Relaxed surfaces of Sr2PtO3 (Pmm2)

Miller indices refer to the conventional cell with roughly a = 3.9 Å, b = 13.0 Å, c = 3.6 Å. A slab's termination, or an adsorbate's site, needn't be the most stable one. Unless it was free, the lattice is the bulk crystal's, which may come from another functional.

A (010) slab (6 O, 2 Pt and 4 Sr atoms), relaxed in r2SCAN+rVV10 with the first 4 atoms held:
12
Lattice="3.5723 0 0 0 3.9477 0 0 0 25.9613" pbc="T T F"
O 3.336 0 11.776
Sr 1.794 1.974 11.776
Pt 3.566 0 13.826
O 0.298 1.974 13.79
O 0.121 0 7.678
Sr 1.942 1.974 7.885
Pt 0.01 0 9.71
O 0.318 1.974 9.726
Sr 1.933 1.974 15.677
O 0.104 0 15.863
Sr 0.124 0 18.235
O 1.896 1.974 18.157

A (110) slab (36 O, 12 Pt and 24 Sr atoms), relaxed in r2SCAN+rVV10 with the first 28 atoms held:
72
Lattice="7.1445 0 0 0 13.5572 0 0 0 26.7299" pbc="T T F"
Sr 1.794 1.724 11.477
Sr 5.367 1.724 11.477
Sr 0.132 8.503 11.477
Sr 3.704 8.503 11.477
O 0.298 13.356 12.063
O 3.87 13.356 12.063
O 0.103 6.199 12.178
O 3.675 6.199 12.178
Sr 1.93 11.541 12.615
Sr 5.502 11.541 12.615
Pt 3.566 4.26 12.768
Pt 7.138 4.26 12.768
O 3.336 2.299 13.365
O 6.908 2.299 13.365
O 1.9 9.078 13.365
O 5.472 9.078 13.365
Pt 3.566 0.338 13.962
Pt 7.138 0.338 13.962
Sr 1.93 6.614 14.115
Sr 5.502 6.614 14.115
O 0.103 11.956 14.552
O 3.675 11.956 14.552
O 0.298 4.8 14.667
O 3.87 4.8 14.667
Sr 1.794 2.874 15.253
Sr 5.367 2.874 15.253
Sr 0.132 9.652 15.253
Sr 3.704 9.652 15.253
Sr 1.695 0.238 7.795
Sr 7.018 7.215 8.155
O 0.139 11.968 8.24
O 3.391 12.01 8.245
Pt 4.166 2.762 8.487
O 3.836 4.571 8.474
O 6.946 5.035 8.686
Sr 5.363 10.672 8.95
Pt 6.738 3.068 9.067
Sr 1.81 10.4 9.072
O 3.514 1.061 9.168
O 0.191 1.147 9.502
O 1.632 7.954 9.587
O 5.524 8.178 9.675
Pt 0.022 12.755 10.139
Pt 3.575 12.796 10.102
Sr 1.942 5.324 10.185
Sr 5.319 5.366 10.456
O 0.058 10.838 10.815
O 3.606 10.872 10.797
O 0.405 3.597 10.908
O 3.58 3.56 10.945
O 0.008 1.038 15.785
O 3.977 1.001 15.822
O 0.034 7.284 15.933
O 3.631 7.318 15.915
Sr 1.747 12.79 16.274
Sr 5.514 12.831 16.545
Pt 0.002 5.36 16.628
Pt 3.595 5.4 16.591
O 1.952 9.977 17.055
O 5.204 10.202 17.143
O 3.763 3.452 17.228
O 7.086 3.537 17.562
Pt 3.166 1.53 17.662
Sr 5.382 7.755 17.658
Sr 1.79 7.483 17.78
O 3.373 13.12 18.044
Pt 0.594 1.836 18.243
O 0.264 0.028 18.256
O 6.963 6.146 18.485
O 3.712 6.187 18.49
Sr 3.446 10.94 18.575
Sr 5.268 4.361 18.935

A (110) slab (36 O, 12 Pt and 24 Sr atoms), relaxed in r2SCAN+rVV10 with the first 28 atoms held:
72
Lattice="7.1445 0 0 0 13.5572 0 0 0 26.7299" pbc="T T F"
Sr 1.794 1.724 11.477
Sr 5.367 1.724 11.477
Sr 0.132 8.503 11.477
Sr 3.704 8.503 11.477
O 0.298 13.356 12.063
O 3.87 13.356 12.063
O 0.103 6.199 12.178
O 3.675 6.199 12.178
Sr 1.93 11.541 12.615
Sr 5.502 11.541 12.615
Pt 3.566 4.26 12.768
Pt 7.138 4.26 12.768
O 3.336 2.299 13.365
O 6.908 2.299 13.365
O 1.9 9.078 13.365
O 5.472 9.078 13.365
Pt 3.566 0.338 13.962
Pt 7.138 0.338 13.962
Sr 1.93 6.614 14.115
Sr 5.502 6.614 14.115
O 0.103 11.956 14.552
O 3.675 11.956 14.552
O 0.298 4.8 14.667
O 3.87 4.8 14.667
Sr 1.794 2.874 15.253
Sr 5.367 2.874 15.253
Sr 0.132 9.652 15.253
Sr 3.704 9.652 15.253
Sr 1.715 0.259 7.818
Sr 7.009 7.216 8.147
O 0.143 11.98 8.246
O 3.394 12.015 8.245
Pt 4.141 2.782 8.506
O 3.843 4.604 8.454
O 6.945 5.034 8.68
Sr 5.364 10.674 8.951
Pt 6.727 3.074 9.066
Sr 1.811 10.401 9.068
O 3.498 1.082 9.25
O 0.179 1.151 9.516
O 1.623 7.953 9.579
O 5.522 8.175 9.677
Pt 0.022 12.758 10.141
Pt 3.572 12.783 10.108
Sr 1.944 5.325 10.165
Sr 5.322 5.376 10.451
O 0.061 10.839 10.814
O 3.607 10.857 10.799
O 0.403 3.602 10.907
O 3.578 3.573 10.947
O 0.006 1.025 15.783
O 3.975 0.996 15.823
O 0.035 7.299 15.931
O 3.634 7.316 15.916
Sr 1.749 12.779 16.279
Pt 0 5.372 16.622
Pt 3.594 5.397 16.589
Sr 5.516 12.83 16.565
O 1.95 9.98 17.052
O 3.752 3.447 17.214
O 5.195 10.202 17.15
O 7.07 3.516 17.48
Pt 3.155 1.524 17.664
Sr 5.383 7.754 17.662
Sr 1.791 7.481 17.779
O 3.373 13.122 18.05
Pt 0.569 1.816 18.223
O 0.271 13.552 18.276
O 6.967 6.141 18.485
O 3.715 6.175 18.484
Sr 3.437 10.939 18.582
Sr 5.287 4.339 18.912

A (101) slab (48 O, 16 Pt and 32 Sr atoms), relaxed in r2SCAN+rVV10 with the first 44 atoms held:
96
Lattice="5.324 0 0 0 25.9393 0 0 0 25.9951" pbc="T T F"
O 0.689 0 11.277
O 0.689 12.97 11.277
Pt 0.535 2.05 11.447
Pt 0.535 10.92 11.447
Pt 0.535 15.019 11.447
Pt 0.535 23.89 11.447
Sr 3.187 0 11.458
O 0.461 4.076 11.528
Sr 0.442 6.485 11.55
O 3.116 6.485 11.536
O 0.461 8.893 11.528
Sr 3.187 12.97 11.458
O 0.461 17.046 11.528
Sr 0.442 19.454 11.55
O 3.116 19.454 11.536
O 0.461 21.863 11.528
Sr 3.096 3.91 11.559
Sr 3.096 9.06 11.559
Sr 3.096 16.879 11.559
Sr 3.096 22.03 11.559
O 1.794 2.013 12.998
O 1.794 10.957 12.998
O 1.794 14.983 12.998
O 1.794 23.926 12.998
O 3.616 0 13.925
O 3.616 12.97 13.925
Sr 0.79 0 14.107
Pt 3.462 2.05 14.096
Pt 3.462 10.92 14.096
Sr 0.79 12.97 14.107
Pt 3.462 15.019 14.096
Pt 3.462 23.89 14.096
Sr 0.699 3.91 14.208
O 3.389 4.076 14.177
O 0.719 6.485 14.185
Sr 3.369 6.485 14.199
O 3.389 8.893 14.177
Sr 0.699 9.06 14.208
Sr 0.699 16.879 14.208
O 3.389 17.046 14.177
O 0.719 19.454 14.185
Sr 3.369 19.454 14.199
O 3.389 21.863 14.177
Sr 0.699 22.03 14.208
O 1.239 10.891 7.821
O 1.239 15.049 7.821
O 2.506 0 8.379
Pt 2.514 1.956 8.552
Pt 2.514 23.983 8.552
Sr 0.254 12.97 8.68
Sr 5.309 0 8.858
Sr 0.145 3.895 8.926
O 2.681 3.907 8.883
Sr 0.216 8.989 8.853
Pt 2.796 10.91 8.903
O 2.959 12.97 8.925
Pt 2.796 15.03 8.903
Sr 0.216 16.95 8.853
Sr 0.145 22.044 8.926
O 2.681 22.032 8.883
Sr 2.906 6.453 9.012
O 2.837 8.87 9.027
O 2.837 17.07 9.027
Sr 2.906 19.486 9.012
O 0.199 6.395 9.085
O 0.199 19.544 9.085
O 4.409 10.928 10.11
O 4.409 15.011 10.11
O 4.381 1.965 10.169
O 4.381 23.974 10.169
O 4.881 11.001 15.442
O 4.881 14.938 15.442
O 4.831 2.014 15.536
O 4.831 23.925 15.536
O 1.253 0 16.488
O 3.658 6.577 16.641
O 3.658 19.362 16.641
Pt 1.131 2.036 16.748
O 1.02 4.081 16.719
Sr 0.941 6.508 16.732
Sr 3.986 12.97 16.688
Sr 0.941 19.431 16.732
O 1.02 21.859 16.719
Pt 1.131 23.903 16.748
Sr 3.657 3.942 16.844
O 1.179 9.051 16.82
Sr 3.712 9.086 16.76
O 1.179 16.888 16.82
Sr 3.712 16.853 16.76
Sr 3.657 21.997 16.844
Sr 3.731 0 16.928
Pt 1.402 11.014 17.082
Pt 1.402 14.925 17.082
O 1.495 12.97 17.211
O 2.684 2.026 17.848
O 2.684 23.914 17.848

A (111) slab (48 O, 16 Pt and 32 Sr atoms), relaxed in r2SCAN+rVV10 with the first 40 atoms held:
96
Lattice="10.6481 0 0 2.3969 13.2374 0 0 0 25.7809" pbc="T T F"
O 6.588 10.426 11.001
O 11.912 10.426 11.001
Sr 2.839 5.804 11.283
O 5.513 5.807 11.27
Sr 8.163 5.804 11.283
O 10.837 5.807 11.27
O 2.858 8.168 11.744
O 8.182 8.168 11.744
O 4.191 1.133 11.807
O 9.515 1.133 11.807
Sr 5.493 8.325 11.807
Sr 10.817 8.325 11.807
Pt 2.932 10.17 12.07
Pt 8.256 10.17 12.07
O 3.086 12.212 12.313
O 8.41 12.212 12.313
Sr 5.584 12.176 12.491
Sr 10.908 12.176 12.491
Pt 0.535 0.949 12.89
Pt 5.859 0.949 12.89
Sr 3.096 2.749 13.372
Sr 8.42 2.749 13.372
O 5.785 2.919 13.375
O 11.109 2.919 13.375
O 4.191 9.896 13.596
O 9.515 9.896 13.596
O 3.116 5.277 13.865
Sr 5.766 5.274 13.878
O 8.44 5.277 13.865
Sr 11.09 5.274 13.878
O 5.785 7.638 14.339
O 11.109 7.638 14.339
O 1.794 0.603 14.402
O 7.118 0.603 14.402
Sr 3.096 7.795 14.402
Sr 8.42 7.795 14.402
Pt 5.859 9.64 14.665
Pt 11.183 9.64 14.665
O 6.013 11.682 14.908
O 11.337 11.682 14.908
O 9.976 4.293 7.286
Pt 11.018 2.92 7.997
Sr 7.712 3.731 8.153
Sr 3.098 4.006 8.209
O 5.369 4.186 8.405
O 8.995 10.879 8.446
O 3.648 10.903 8.478
Sr 10.608 6.288 8.7
Sr 5.489 6.433 8.845
O 2.685 6.295 8.866
O 8.029 6.339 8.928
O 1.281 1.575 9.071
O 6.675 1.66 9.127
Sr 2.628 8.804 9.165
Sr 7.976 8.842 9.19
O 5.233 8.75 9.317
O 10.581 8.671 9.28
Pt 10.539 10.666 9.547
Pt 5.202 10.717 9.57
Sr 8.045 12.727 9.724
Sr 2.635 12.654 9.785
O 5.481 12.703 9.905
O 10.737 12.658 9.905
Pt 2.829 1.433 10.295
Pt 8.189 1.397 10.302
Sr 5.521 3.246 10.694
O 2.815 3.417 10.724
O 8.192 3.384 10.73
Sr 10.832 3.277 10.918
Sr 8.507 11.599 14.962
Sr 3.195 11.638 15.071
Pt 8.799 0.405 15.521
Pt 3.456 0.406 15.588
O 3.356 2.382 15.905
O 8.708 2.396 15.887
Sr 0.64 2.176 16.01
Sr 6.043 2.274 15.97
O 1.94 9.395 15.98
O 7.253 9.383 16.018
Sr 3.271 4.71 16.348
O 6.057 4.804 16.279
O 11.331 4.802 16.28
Sr 8.66 4.755 16.361
O 10.327 0.043 16.715
O 4.997 0.292 16.9
O 3.492 7.025 16.922
Sr 6.114 7.213 16.9
Sr 11.414 7.241 16.901
O 8.824 7.143 16.95
Sr 5.943 10.926 17.453
Sr 11.844 11.18 17.589
Pt 3.681 8.803 17.702
Pt 9.146 8.908 17.791
O 3.617 10.707 17.845
Pt 8.45 12.195 17.871
O 9.53 10.703 18.346
